Relaxed point defects in Cu2InAlTe4 (I-4)

Each is one defect in a periodic cell, named by the atoms that it adds and removes. Nearby atoms may have rearranged, and its site needn't be the most stable one. Unless it was free, the lattice is the bulk crystal's, which may come from another functional.

Mg in place of one In atom (Al16Cu32In15MgTe64, charge -1), relaxed in r2SCAN+rVV10:
128
Lattice="0 -12.2127 -12.1818 -12.2127 0 -12.1818 12.2127 0 -12.1818" pbc="T T T"
Cu -0.001 -12.211 -36.528
Te -1.581 -10.589 -32.02
Cu -3.031 -9.175 -30.455
In -0.002 -6.126 -30.465
Cu 3.044 -9.176 -30.441
Te -4.444 -10.611 -28.861
Te 1.624 -10.633 -28.89
Te -1.649 -7.714 -28.856
Cu 3.041 -12.196 -27.417
Cu 9.157 -12.209 -27.405
Al 0.041 -9.18 -27.436
Al 6.101 -9.16 -27.411
Cu -3.051 -6.113 -27.409
Cu 3.052 -6.111 -27.411
Te -7.547 -10.817 -25.95
Te -1.437 -10.819 -25.963
Te 4.666 -10.824 -25.952
Te -4.667 -7.503 -25.948
Te 1.436 -7.495 -25.947
Te -1.445 -4.712 -25.947
In -3.041 -9.168 -24.386
In 3.057 -9.154 -24.388
Cu -6.108 -6.106 -24.357
Cu 0.001 -6.106 -24.356
Cu 6.105 -6.106 -24.356
Te -10.812 -10.762 -22.762
Te -4.705 -10.756 -22.777
Te 1.402 -10.757 -22.781
Te 7.502 -10.764 -22.777
Te -7.512 -7.558 -22.776
Te -1.404 -7.557 -22.775
Te 4.705 -7.56 -22.771
Te -4.705 -4.652 -22.777
Te 1.395 -4.653 -22.773
Te -1.404 -1.447 -22.762
Al 3.054 -12.209 -21.324
Al 9.179 -12.172 -21.297
Cu -6.113 -9.162 -21.318
Cu 0.002 -9.158 -21.321
Cu 6.112 -9.159 -21.315
Cu 12.196 -9.167 -21.311
Al -3.052 -6.103 -21.317
Al 3.053 -6.1 -21.322
Al 9.155 -6.112 -21.32
Cu 6.096 -3.053 -21.313
Cu 0.015 -3.043 -21.311
Al 3.028 -0.038 -21.293
Te -7.725 -10.556 -19.868
Te -1.614 -10.553 -19.861
Te 4.496 -10.553 -19.855
Te -10.599 -7.775 -19.864
Te -4.501 -7.763 -19.86
Te 1.608 -7.759 -19.857
Te 7.727 -7.773 -19.851
Te -7.714 -4.449 -19.859
Te -1.617 -4.437 -19.865
Te 4.481 -4.44 -19.851
Te -4.491 -1.655 -19.869
Te 1.576 -1.622 -19.836
Cu -3.058 -9.158 -18.267
Cu 3.053 -9.154 -18.264
In -6.107 -6.106 -18.269
In -0.001 -6.085 -18.285
In 6.104 -6.106 -18.304
Cu -9.156 -3.053 -18.267
Cu 9.157 -3.058 -18.264
Cu -3.046 -3.036 -18.263
Cu 3.027 -3.039 -18.273
In -6.088 0.001 -18.285
Mg -0.005 0 -18.271
In 6.085 0 -18.284
Te -4.461 -10.615 -16.686
Te 1.652 -10.611 -16.681
Te -7.764 -7.713 -16.688
Te -1.654 -7.702 -16.687
Te 4.454 -7.698 -16.682
Te -10.562 -4.507 -16.687
Te -4.451 -4.497 -16.69
Te 1.645 -4.498 -16.674
Te 7.755 -4.513 -16.683
Te -7.755 -1.595 -16.685
Te -1.63 -1.579 -16.708
Te 4.44 -1.601 -16.679
Al -0.046 -3.032 -15.255
Al -0.004 -9.155 -15.228
Al 6.108 -9.162 -15.237
Cu -3.056 -6.1 -15.231
Cu 3.047 -6.1 -15.227
Al -12.211 -3.055 -15.226
Al -6.103 -3.052 -15.229
Al 6.102 -3.05 -15.237
Cu -9.16 -0.002 -15.223
Cu -3.047 -0.019 -15.233
Te -1.444 -10.814 -13.762
Te -4.666 -7.498 -13.771
Te 1.442 -7.501 -13.764
Te -7.55 -4.713 -13.771
Te -1.441 -4.718 -13.765
Te 4.664 -4.71 -13.767
Te -10.772 -1.396 -13.76
Te -4.67 -1.389 -13.767
Te 1.433 -1.395 -13.781
Te 7.544 -1.395 -13.768
In -3.06 -9.155 -12.181
In 3.045 -9.172 -12.186
Cu -0.004 -6.106 -12.174
In -9.154 -3.056 -12.18
In -3.06 -3.059 -12.205
In 3.039 -3.046 -12.204
In 9.167 -3.04 -12.186
Cu -6.108 0 -12.174
Cu -0.002 0 -12.185
Cu 6.104 0.001 -12.177
Te -1.399 -7.557 -10.59
Te -4.71 -4.65 -10.587
Te 1.4 -4.654 -10.592
Te -1.406 -1.454 -10.598
Te 4.701 -1.455 -10.597
Te -7.507 -1.445 -10.592
Al 3.049 -6.108 -9.134
Cu -0.005 -3.055 -9.139
Cu 6.109 -3.05 -9.138
Al -3.058 -0.003 -9.141
Te -1.612 -4.454 -7.674
Te -4.499 -1.659 -7.673
Te 1.611 -1.66 -7.68
In -0.001 0 -6.103
Te -1.655 -1.6 -4.499

Tl in place of one Al atom (Al5Cu12In6Te24Tl, charge -2), relaxed in r2SCAN+rVV10:
48
Lattice="3.0532 -9.1595 -6.0909 3.0532 9.1595 -6.0909 9.1595 -3.0532 6.0909" pbc="T T T"
Cu 6.097 0.019 -12.138
Cu 6.256 -3.251 -9.223
Al 9.146 -0.004 -9.127
Cu 6.003 3.095 -9.068
Te 4.493 -4.39 -7.689
Te 7.699 -1.71 -7.729
Te 4.435 1.686 -7.598
In 5.986 -6.115 -6.056
In 6.138 0.002 -6.145
Cu 9.164 -2.947 -6.039
Cu 3.086 3.18 -5.955
In 5.943 6.015 -5.963
Te 8.123 1.387 -4.923
Te 7.709 -4.465 -4.553
Te 4.413 -1.546 -4.53
Te 4.371 -7.682 -4.394
Te 13.991 -4.552 -4.405
Te 10.652 -1.636 -4.437
Te 4.687 4.247 -4.326
Cu 9.226 -6.05 -3.174
Al 6.042 -3.037 -3.094
Cu 2.83 -0.102 -3.087
Al 12.311 -3.081 -3.022
Cu 9.22 -0.053 -3.039
Al 12.116 3.026 -3.041
Tl 7.129 2.028 -2.157
Te 7.664 -7.472 -1.732
Te 10.826 -10.736 -1.577
Te 10.734 -4.67 -1.612
Te 4.595 -4.628 -1.603
Te 1.335 -1.477 -1.556
Te 7.492 -1.4 -1.619
Te 4.266 1.302 -1.546
Te 10.744 1.393 -1.526
Te 7.666 4.996 -1.517
Cu 6.224 -5.992 -0.214
Cu 5.947 0.034 -0.059
In 9.125 -9.145 -0.021
Cu 12.173 -6.074 -0.012
In 9.109 -3.028 -0.011
In 9.187 3.26 -0.011
Te 7.516 1.477 1.481
Te 10.763 -7.522 1.583
Te 7.454 -4.627 1.575
Te 4.654 -1.449 1.566
Te 10.753 -1.417 1.564
Cu 6.17 -2.91 3.039
Al 9.148 0.086 3.026

Tl in place of one Al atom (Al15Cu32In16Te64Tl), relaxed in r2SCAN+rVV10:
128
Lattice="0 -12.2127 -12.1818 -12.2127 0 -12.1818 12.2127 0 -12.1818" pbc="T T T"
Te -1.619 -10.559 -32.052
Te 1.791 -10.735 -28.994
Te -1.804 -7.592 -28.986
Te -4.456 -10.62 -28.873
Al -6.106 -9.166 -27.413
Tl -0.003 -9.164 -27.435
Al 6.099 -9.168 -27.415
Al 0.003 -3.069 -27.413
Te -7.548 -10.826 -25.952
Te 4.654 -10.825 -25.952
Te -4.664 -7.51 -25.946
Te -1.439 -4.725 -25.943
Te -1.548 -10.956 -25.833
Te 1.543 -7.376 -25.829
Cu -6.103 -6.113 -24.359
Cu 6.115 -6.116 -24.351
Cu 0 -0.01 -24.362
In -3.073 -9.172 -24.348
In 3.073 -9.163 -24.346
Cu -0.004 -6.076 -24.305
Te -10.815 -10.765 -22.781
Te -4.725 -10.77 -22.754
Te 1.399 -10.768 -22.769
Te 7.498 -10.768 -22.783
Te -7.509 -7.562 -22.779
Te -1.403 -7.567 -22.766
Te 4.721 -7.559 -22.755
Te -4.707 -4.659 -22.775
Te -1.406 -1.459 -22.782
Te 1.407 -4.635 -22.743
Cu 0.001 -9.168 -21.312
Cu 6.095 -9.185 -21.324
Cu 12.207 -9.166 -21.327
Cu -6.1 -9.147 -21.322
Al -3.054 -6.109 -21.318
Al 3.058 -6.11 -21.311
Cu -0.019 -3.051 -21.315
Cu 6.105 -3.057 -21.315
Te -7.697 -10.562 -19.89
Te -1.612 -10.562 -19.854
Te 4.488 -10.563 -19.856
Te -10.605 -7.771 -19.87
Te -4.492 -7.771 -19.856
Te 1.613 -7.771 -19.856
Te 7.69 -7.766 -19.891
Te -7.72 -4.454 -19.861
Te -1.615 -4.45 -19.855
Te 4.498 -4.449 -19.851
Te -4.498 -1.667 -19.863
Te 1.617 -1.682 -19.881
Cu -9.124 -9.157 -18.316
Cu -3.054 -9.169 -18.263
Cu 3.052 -9.166 -18.262
Cu 9.116 -9.168 -18.314
In -6.106 -6.11 -18.286
In -0.001 -6.112 -18.284
In 6.107 -6.113 -18.281
Cu -9.162 -3.07 -18.261
Cu -3.055 -3.053 -18.266
Cu 3.049 -3.061 -18.268
Cu 9.159 -3.056 -18.264
In -0.001 -0.026 -18.32
Te -4.457 -10.622 -16.682
Te 1.652 -10.621 -16.681
Te -7.763 -7.711 -16.69
Te -1.655 -7.712 -16.684
Te 4.453 -7.711 -16.681
Te -10.561 -4.526 -16.683
Te -4.453 -4.51 -16.687
Te 1.649 -4.509 -16.683
Te 7.742 -4.491 -16.685
Te -7.765 -1.609 -16.684
Te -1.656 -1.594 -16.688
Te 4.461 -1.624 -16.687
Al -0.001 -9.165 -15.231
Cu -9.121 -6.095 -15.221
Cu -3.059 -6.115 -15.229
Cu 3.05 -6.111 -15.228
Cu 9.131 -6.076 -15.219
Al -6.107 -3.058 -15.235
Al -0.009 -3.056 -15.234
Al 6.101 -3.058 -15.222
Cu -9.16 -0.009 -15.226
Cu -3.09 -0.025 -15.23
Cu 3.062 -0.039 -15.227
Cu 9.159 -0.01 -15.228
Te -1.442 -10.827 -13.771
Te -4.671 -7.509 -13.771
Te 1.438 -7.505 -13.769
Te -7.526 -4.711 -13.764
Te -1.448 -4.717 -13.773
Te 4.663 -4.722 -13.767
Te -10.771 -1.406 -13.769
Te -4.686 -1.406 -13.765
Te 1.431 -1.397 -13.766
Te 7.544 -1.397 -13.767
In -3.057 -9.168 -12.198
In 3.053 -9.165 -12.197
Cu -0.006 -6.112 -12.18
In -9.156 -3.063 -12.194
In -3.055 -3.054 -12.197
In 3.05 -3.059 -12.2
In 9.156 -3.062 -12.199
Cu -6.113 -0.002 -12.172
Cu 6.095 -0.007 -12.182
Cu 0.001 -0.047 -12.128
Te -1.408 -7.564 -10.599
Te -4.709 -4.651 -10.596
Te 1.397 -4.659 -10.6
Te -7.507 -1.461 -10.595
Te -1.411 -1.482 -10.56
Te 4.7 -1.461 -10.595
Al -3.057 -6.106 -9.147
Al 3.05 -6.109 -9.146
Cu 0.014 -3.067 -9.13
Cu 6.102 -3.06 -9.14
Al -9.162 -0.008 -9.149
Al -3.062 -0.006 -9.128
Al 3.049 -0.012 -9.136
Al 9.152 -0.007 -9.148
Te -1.622 -4.435 -7.694
Te -4.501 -1.666 -7.668
Te 1.613 -1.672 -7.672
In -0.008 -6.093 -6.13
In -6.114 -0.004 -6.101
In 0 -0.011 -6.1
In 6.101 -0.012 -6.104
Te -1.651 -1.612 -4.498

Tl in place of one Al atom (Al15Cu32In16Te64Tl, charge -1, atomic moments summing to 0.7 μB), relaxed in r2SCAN+rVV10:
128
Lattice="0 -12.2127 -12.1818 -12.2127 0 -12.1818 12.2127 0 -12.1818" pbc="T T T"
Te -1.612 -10.568 -32.05
Te 1.853 -10.773 -29.04
Te -1.868 -7.55 -29.044
Te -4.446 -10.613 -28.883
Al -6.091 -9.161 -27.411
Tl -0.009 -9.159 -27.393
Al 6.094 -9.176 -27.414
Te -7.542 -10.825 -25.955
Te 4.652 -10.824 -25.944
Te -4.646 -7.522 -25.936
Te -1.418 -4.739 -25.942
Te -1.613 -11.071 -25.791
Te 1.631 -7.284 -25.79
In -9.154 -9.171 -24.377
In -3.049 -9.224 -24.367
In 3.068 -9.126 -24.359
Cu -6.093 -6.119 -24.361
In 3.063 -3.082 -24.375
Cu 0.017 -6.062 -24.285
Cu 6.12 -6.116 -24.348
Te -10.811 -10.767 -22.78
Te 1.407 -10.766 -22.781
Te 7.503 -10.773 -22.785
Te -7.506 -7.56 -22.78
Te -1.397 -7.578 -22.784
Te -4.695 -4.662 -22.779
Te -1.403 -1.46 -22.788
Te -4.726 -10.769 -22.745
Te 4.736 -7.561 -22.745
Te 1.412 -4.62 -22.719
Cu 0.007 -9.171 -21.319
Cu 6.092 -9.198 -21.33
Cu 12.209 -9.166 -21.323
Cu -6.089 -9.139 -21.33
Al -3.04 -6.124 -21.333
Al 3.072 -6.108 -21.315
Cu -6.101 -3.061 -21.328
Cu 6.108 -3.056 -21.315
Cu -0.024 -3.046 -21.312
Te -7.68 -10.563 -19.916
Te -1.609 -10.567 -19.858
Te 4.49 -10.567 -19.858
Te -10.607 -7.764 -19.866
Te -4.484 -7.771 -19.86
Te 1.619 -7.77 -19.86
Te 7.676 -7.762 -19.92
Te -7.71 -4.459 -19.868
Te -1.613 -4.458 -19.863
Te -4.494 -1.664 -19.867
Te 1.619 -1.688 -19.894
Te 4.506 -4.451 -19.845
Cu -9.103 -9.16 -18.346
Cu -3.052 -9.175 -18.265
Cu 3.058 -9.163 -18.264
Cu 9.096 -9.167 -18.348
In -6.101 -6.117 -18.283
In 0.007 -6.111 -18.288
In 6.129 -6.11 -18.281
In 12.174 -6.109 -18.301
Cu -9.153 -3.074 -18.268
Cu -3.049 -3.056 -18.275
Cu 3.049 -3.059 -18.27
Cu 9.162 -3.062 -18.264
In 0.041 -0.012 -18.312
In 6.081 -0.008 -18.283
Te -4.461 -10.627 -16.687
Te 1.654 -10.621 -16.685
Te -7.761 -7.721 -16.7
Te -1.651 -7.713 -16.687
Te 4.465 -7.71 -16.684
Te -10.557 -4.532 -16.701
Te -4.451 -4.507 -16.691
Te 1.649 -4.508 -16.683
Te 7.747 -4.485 -16.674
Te -7.758 -1.613 -16.688
Te -1.645 -1.597 -16.706
Te 4.462 -1.634 -16.678
Cu -3.112 -0.05 -15.265
Al 0.002 -9.166 -15.233
Cu -9.082 -6.074 -15.243
Cu -3.058 -6.114 -15.233
Cu 3.055 -6.112 -15.23
Cu 9.136 -6.069 -15.205
Al -12.194 -3.08 -15.237
Al -6.103 -3.059 -15.225
Al 6.104 -3.059 -15.231
Al -0.011 -3.05 -15.236
Cu -9.155 -0.011 -15.229
Cu 3.064 -0.049 -15.218
Cu 9.16 -0.013 -15.231
Te -1.44 -10.826 -13.772
Te -4.671 -7.51 -13.775
Te 1.442 -7.507 -13.769
Te -7.51 -4.709 -13.767
Te -1.451 -4.713 -13.773
Te 4.672 -4.726 -13.768
Te -10.76 -1.415 -13.77
Te -4.69 -1.408 -13.774
Te 1.428 -1.394 -13.76
Te 7.548 -1.403 -13.767
In -3.058 -9.163 -12.2
Cu -0.008 -6.112 -12.183
In 3.049 -3.061 -12.21
In 9.171 -3.073 -12.213
In -3.051 -3.034 -12.198
Cu -12.204 -0.012 -12.185
Cu -6.104 -0.002 -12.173
Cu 6.097 -0.01 -12.185
Cu -0.001 -0.073 -12.099
Te -1.408 -7.564 -10.598
Te 1.401 -4.663 -10.603
Te -4.702 -4.643 -10.604
Te -7.503 -1.465 -10.604
Te 4.701 -1.465 -10.599
Te -1.408 -1.503 -10.53
Al -3.057 -6.097 -9.147
Al 3.046 -6.115 -9.143
Cu 0.028 -3.077 -9.123
Al -9.154 -0.016 -9.15
Al -3.068 -0.013 -9.13
Al 3.048 -0.006 -9.146
Al 9.164 -0.005 -9.149
Te -1.616 -4.431 -7.704
Te -4.504 -1.667 -7.659
Te 1.621 -1.672 -7.675
In 0 -0.016 -6.103
In 6.108 -0.007 -6.101
Te -1.644 -1.618 -4.497

Fe in place of one Al atom (Al5Cu12FeIn6Te24, charge -1, atomic moments summing to 3.6 μB), relaxed in r2SCAN+rVV10:
48
Lattice="3.0532 -9.1595 -6.0909 3.0532 9.1595 -6.0909 9.1595 -3.0532 6.0909" pbc="T T T"
Cu 6.106 0.001 -12.167
Cu 6.105 -3.071 -9.147
Al 9.155 -0.013 -9.14
Cu 6.096 3.061 -9.108
Te 4.508 -4.468 -7.667
Te 7.714 -1.671 -7.686
Te 4.505 1.646 -7.654
In 6.129 -6.174 -6.117
Cu 3.055 -3.055 -6.092
Cu 9.186 -3.061 -6.091
In 6.174 0.014 -6.067
Cu 9.164 3.027 -6.093
In 6.053 6.086 -6.066
Te 4.442 -7.702 -4.481
Te 7.746 -4.509 -4.521
Te 13.869 -4.509 -4.496
Te 4.463 -1.6 -4.517
Te 10.571 -1.609 -4.496
Te 7.767 1.62 -4.489
Te 4.451 4.483 -4.491
Cu 9.164 -6.107 -3.07
Al 6.098 -3.065 -3.055
Cu 9.165 0.001 -3.06
Fe 6.103 3.046 -3.058
Al 12.232 -3.053 -3.036
Cu 3.065 -0.006 -3.033
Al 12.204 3.062 -3.042
Cu 9.147 6.111 -3.019
Te 10.768 -10.808 -1.587
Te 7.565 -7.507 -1.605
Te 4.655 -4.695 -1.573
Te 10.763 -4.711 -1.596
Te 1.445 -1.39 -1.592
Te 7.554 -1.407 -1.596
Te 4.681 1.396 -1.609
Te 10.757 1.406 -1.593
Te 7.534 4.693 -1.605
In 9.159 -9.156 0
In 9.156 -3.055 -0.003
Cu 6.081 -0.014 -0.004
Cu 12.205 0.023 0.007
In 9.14 3.097 -0.032
Te 10.811 -7.551 1.594
Te 7.499 -4.65 1.586
Te 4.695 -1.46 1.584
Te 10.811 -1.456 1.587
Te 7.514 1.445 1.566
Al 9.162 0.009 3.037

Fe in place of one Al atom (Al5Cu12FeIn6Te24, charge +1, atomic moments summing to 3.6 μB), relaxed in r2SCAN+rVV10:
48
Lattice="3.0532 -9.1595 -6.0909 3.0532 9.1595 -6.0909 9.1595 -3.0532 6.0909" pbc="T T T"
Cu 6.085 -3.056 -9.147
Al 9.154 0.003 -9.132
Cu 6.107 3.052 -9.127
Te 4.509 -4.456 -7.675
Te 7.704 -1.664 -7.692
Te 4.513 1.659 -7.667
In 6.125 -6.14 -6.1
Cu 9.168 -3.053 -6.108
Cu 15.258 -3.051 -6.093
In 6.136 0.005 -6.062
Cu 9.166 3.034 -6.086
In 6.083 6.085 -6.069
Te 4.444 -7.708 -4.506
Te 7.767 -4.508 -4.521
Te 13.867 -4.498 -4.516
Te 4.457 -1.613 -4.508
Te 10.565 -1.614 -4.513
Te 7.775 1.622 -4.477
Te 4.44 4.481 -4.483
Cu 9.151 -6.113 -3.059
Cu 9.174 -0.013 -3.051
Fe 6.101 3.053 -3.058
Al 6.107 -3.07 -3.041
Al 12.219 -3.057 -3.021
Cu 3.064 -0.015 -3.033
Cu 9.15 6.115 -3.042
Te 10.757 -10.815 -1.59
Te 7.562 -7.501 -1.587
Te 4.654 -4.719 -1.578
Te 10.756 -4.724 -1.594
Te 1.459 -1.387 -1.576
Te 7.564 -1.402 -1.592
Te 4.688 1.404 -1.63
Te 10.756 1.403 -1.591
Te 7.533 4.701 -1.631
In 9.17 -9.15 0.012
Cu 12.212 -6.107 -0.003
In 9.166 -3.062 0.012
Cu 6.091 -0.018 -0.014
Cu 12.203 0.005 0.001
In 9.132 3.074 -0.008
Te 10.827 -7.548 1.596
Te 7.501 -4.655 1.593
Te 10.823 -1.454 1.594
Te 4.7 -1.448 1.579
Te 7.493 1.442 1.573
Al 9.157 0.002 3.047
Al 9.167 -6.098 3.057

Fe in place of one Al atom (Al5Cu12FeIn6Te24, charge -3, atomic moments summing to 3.5 μB), loosely relaxed in r2SCAN+rVV10:
48
Lattice="3.0532 -9.1595 -6.0909 3.0532 9.1595 -6.0909 9.1595 -3.0532 6.0909" pbc="T T T"
Cu 6.096 0.003 -12.163
Cu 6.114 -3.087 -9.167
Cu 6.094 3.078 -9.072
Te 4.52 -4.468 -7.656
Te 7.726 -1.68 -7.708
Te 4.498 1.628 -7.651
In 6.139 -6.215 -6.115
Cu 3.067 -3.063 -6.064
Cu 9.2 -3.058 -6.101
In 6.222 0.039 -6.059
In 12.193 -0.025 -6.1
Cu 9.17 3.013 -6.103
Cu 3.059 3.103 -6.103
In 6 6.06 -6.086
Te 4.393 -7.703 -4.472
Te 7.748 -4.487 -4.547
Te 13.865 -4.507 -4.478
Te 4.48 -1.586 -4.521
Te 7.785 1.652 -4.472
Te 4.449 4.451 -4.461
Te 10.507 -1.673 -4.399
Al 6.089 -9.155 -3.067
Cu 9.173 -6.094 -3.103
Al 6.104 -3.062 -3.058
Cu 9.135 0.02 -3.051
Al 12.205 -3.074 -3.022
Cu 3.082 0.01 -3.031
Fe 6.119 3.046 -3.046
Al 12.201 3.079 -3.026
Cu 9.142 6.098 -3.025
Te 7.516 -7.46 -1.685
Te 4.684 -4.691 -1.563
Te 10.768 -4.747 -1.577
Te 1.425 -1.351 -1.605
Te 7.532 -1.396 -1.586
Te 4.701 1.387 -1.625
Te 10.744 1.415 -1.593
Te 7.53 4.706 -1.623
In 9.159 -3.053 0.007
Cu 6.056 -0.017 0.012
In 9.125 3.121 -0.04
Te 7.487 -4.675 1.582
Te 4.668 -1.477 1.585
Te 10.859 -1.434 1.567
Te 7.531 1.426 1.567
Te 10.831 -7.498 1.662
Al 9.201 -0.007 3.031
Te 7.789 -1.69 4.422

Fe in place of one Al atom (Al5Cu12FeIn6Te24, charge -2, atomic moments summing to 2.8 μB), relaxed in r2SCAN+rVV10:
48
Lattice="3.0532 -9.1595 -6.0909 3.0532 9.1595 -6.0909 9.1595 -3.0532 6.0909" pbc="T T T"
Cu 6.11 -0.002 -12.159
Cu 6.116 -3.094 -9.166
Al 9.158 -0.032 -9.14
Cu 6.085 3.069 -9.093
Te 4.519 -4.473 -7.656
Te 7.719 -1.688 -7.694
Te 4.493 1.645 -7.642
In 6.149 -6.22 -6.129
Cu 9.202 -3.069 -6.096
Cu 3.064 -3.05 -6.092
In 6.22 0.039 -6.065
In 12.21 0.002 -6.089
Cu 9.158 3.016 -6.093
In 6.007 6.059 -6.05
Te 4.438 -7.707 -4.457
Te 7.743 -4.508 -4.529
Te 13.87 -4.518 -4.487
Te 4.476 -1.586 -4.527
Te 10.57 -1.611 -4.494
Te 7.77 1.642 -4.467
Te 4.458 4.446 -4.458
Cu 9.164 -6.106 -3.074
Al 6.1 -3.06 -3.064
Cu 9.161 0.014 -3.079
Fe 6.116 3.042 -3.055
Al 12.24 -3.051 -3.042
Cu 3.079 0.007 -3.033
Al 12.19 3.069 -3.033
Cu 9.137 6.108 -3.001
Te 10.773 -10.806 -1.583
Te 7.564 -7.512 -1.608
Te 4.659 -4.683 -1.574
Te 10.762 -4.708 -1.595
Te 1.445 -1.381 -1.605
Te 7.558 -1.401 -1.602
Te 4.702 1.399 -1.642
Te 10.745 1.412 -1.587
Te 7.516 4.689 -1.63
In 9.149 -3.049 0
Cu 6.064 -0.012 -0.016
Cu 12.198 0.045 0.016
In 9.113 3.125 -0.043
Te 10.806 -7.539 1.596
Te 7.487 -4.647 1.585
Te 4.69 -1.471 1.574
Te 10.81 -1.449 1.587
Te 7.513 1.437 1.566
Al 9.166 0.017 3.045

Fe in place of one Al atom (Al5Cu12FeIn6Te24, atomic moments summing to 4.4 μB), relaxed in r2SCAN+rVV10:
48
Lattice="3.0532 -9.1595 -6.0909 3.0532 9.1595 -6.0909 9.1595 -3.0532 6.0909" pbc="T T T"
Cu 6.104 0.001 -12.176
Cu 6.086 -3.056 -9.141
Al 9.153 -0.002 -9.139
Cu 6.108 3.055 -9.12
Te 4.504 -4.465 -7.671
Te 7.706 -1.66 -7.687
Te 4.508 1.655 -7.664
In 6.124 -6.144 -6.112
Cu 3.055 -3.054 -6.089
Cu 9.172 -3.054 -6.098
In 6.14 0.009 -6.072
Cu 9.168 3.033 -6.085
In 6.077 6.085 -6.078
Te 4.448 -7.704 -4.501
Te 7.758 -4.512 -4.518
Te 13.861 -4.502 -4.512
Te 4.464 -1.606 -4.51
Te 10.57 -1.61 -4.509
Te 7.774 1.612 -4.478
Te 4.439 4.492 -4.482
Cu 9.156 -6.11 -3.055
Al 6.106 -3.067 -3.051
Fe 6.101 3.052 -3.065
Al 12.222 -3.056 -3.032
Cu 3.066 -0.012 -3.033
Cu 9.174 -0.011 -3.049
Cu 9.153 6.115 -3.032
Te 10.764 -10.81 -1.587
Te 7.559 -7.509 -1.591
Te 4.66 -4.71 -1.576
Te 10.762 -4.716 -1.59
Te 1.452 -1.393 -1.582
Te 7.558 -1.409 -1.591
Te 4.69 1.403 -1.622
Te 10.758 1.408 -1.59
Te 7.53 4.698 -1.623
In 9.169 -9.151 0.003
In 9.165 -3.059 0.001
Cu 6.087 -0.021 -0.006
Cu 12.202 0.011 0.005
In 9.134 3.074 -0.019
Te 10.82 -7.552 1.596
Te 7.503 -4.653 1.593
Te 4.694 -1.455 1.583
Te 10.816 -1.457 1.595
Te 7.496 1.444 1.575
Al 9.163 -6.1 3.048
Al 9.158 0.003 3.038

Mn in place of one In atom (Al6Cu12In5MnTe24, charge +4, atomic moments summing to 3.7 μB), relaxed in r2SCAN+rVV10:
48
Lattice="3.0532 -9.1595 -6.0909 3.0532 9.1595 -6.0909 9.1595 -3.0532 6.0909" pbc="T T T"
Cu 6.115 -3.053 -9.132
Al 9.14 -0.022 -9.088
Cu 6.101 3.04 -9.13
Te 4.524 -4.437 -7.671
Te 7.658 -1.64 -7.621
Te 4.577 1.638 -7.622
In 6.122 -6.118 -6.059
Cu 9.163 -3.058 -6.101
Cu 3.063 -3.042 -6.091
Mn 6.109 -0.002 -6.094
In 12.228 0.003 -6.068
Cu 9.134 3.039 -6.096
In 6.111 6.099 -6.071
Te 4.495 -1.55 -4.58
Te 7.721 1.564 -4.576
Te 4.434 -7.726 -4.504
Te 7.792 -4.499 -4.495
Te 13.893 -4.503 -4.507
Te 10.559 -1.612 -4.501
Te 4.429 4.5 -4.508
Al 6.095 -3.02 -3.062
Cu 3.052 -0.028 -3.086
Cu 9.124 0.003 -3.092
Al 6.115 3.032 -3.054
Cu 9.151 6.09 -3.055
Cu 9.166 -6.115 -3.043
Al 12.251 -3.03 -3
Al 12.22 3.04 -3.034
Te 10.752 -10.842 -1.596
Te 7.567 -7.491 -1.587
Te 4.657 -4.704 -1.607
Te 10.76 -4.713 -1.59
Te 1.468 -1.387 -1.606
Te 7.561 -1.375 -1.588
Te 4.638 1.371 -1.604
Te 10.743 1.359 -1.618
Te 7.555 4.715 -1.602
In 9.142 -3.059 0.02
Cu 0.007 -0.02 -0.011
Cu 6.092 -0.004 0
Cu 12.214 -0.006 -0.021
In 9.169 3.048 0.009
Te 10.862 -7.551 1.59
Te 7.473 -4.683 1.585
Te 4.719 -1.443 1.594
Te 10.829 -1.448 1.575
Te 7.492 1.445 1.587
Al 9.169 -0.002 3.069

Mn in place of one In atom (Al6Cu12In5MnTe24, charge +2, atomic moments summing to 3.7 μB), relaxed in r2SCAN+rVV10:
48
Lattice="3.0532 -9.1595 -6.0909 3.0532 9.1595 -6.0909 9.1595 -3.0532 6.0909" pbc="T T T"
Cu 6.125 -3.051 -9.122
Al 9.14 -0.025 -9.078
Cu 6.097 3.033 -9.116
Te 4.518 -4.449 -7.675
Te 7.655 -1.629 -7.618
Te 4.559 1.619 -7.623
In 6.119 -6.12 -6.065
Cu 3.063 -3.054 -6.079
Cu 9.153 -3.059 -6.108
Mn 6.111 0.002 -6.082
In 12.225 -0.013 -6.059
Cu 9.152 3.039 -6.097
In 6.113 6.11 -6.073
Te 4.495 -1.571 -4.576
Te 7.71 1.579 -4.576
Te 4.444 -7.726 -4.493
Te 7.779 -4.501 -4.498
Te 13.888 -4.508 -4.506
Te 10.554 -1.623 -4.498
Te 4.436 4.503 -4.509
Al 6.092 -3.026 -3.059
Cu 3.064 -0.021 -3.096
Cu 9.129 0.008 -3.095
Al 6.125 3.04 -3.057
Cu 9.156 6.095 -3.055
Cu 9.155 -6.119 -3.044
Al 12.24 -3.045 -3.001
Te 10.762 -10.836 -1.594
Te 7.575 -7.505 -1.576
Te 4.655 -4.708 -1.6
Te 10.758 -4.73 -1.589
Te 1.474 -1.383 -1.611
Te 7.559 -1.377 -1.595
Te 4.644 1.379 -1.611
Te 10.743 1.383 -1.624
Te 7.561 4.718 -1.596
In 9.152 -3.056 0.007
Cu 0.01 -0.016 -0.007
Cu 6.091 -0.001 -0.008
Cu 12.214 0.008 -0.034
In 9.163 3.051 0.008
Te 10.845 -7.561 1.596
Te 7.493 -4.666 1.576
Te 4.714 -1.441 1.598
Te 10.825 -1.439 1.566
Te 7.496 1.442 1.584
Al 9.163 -6.105 3.051
Al 9.162 -0.001 3.062
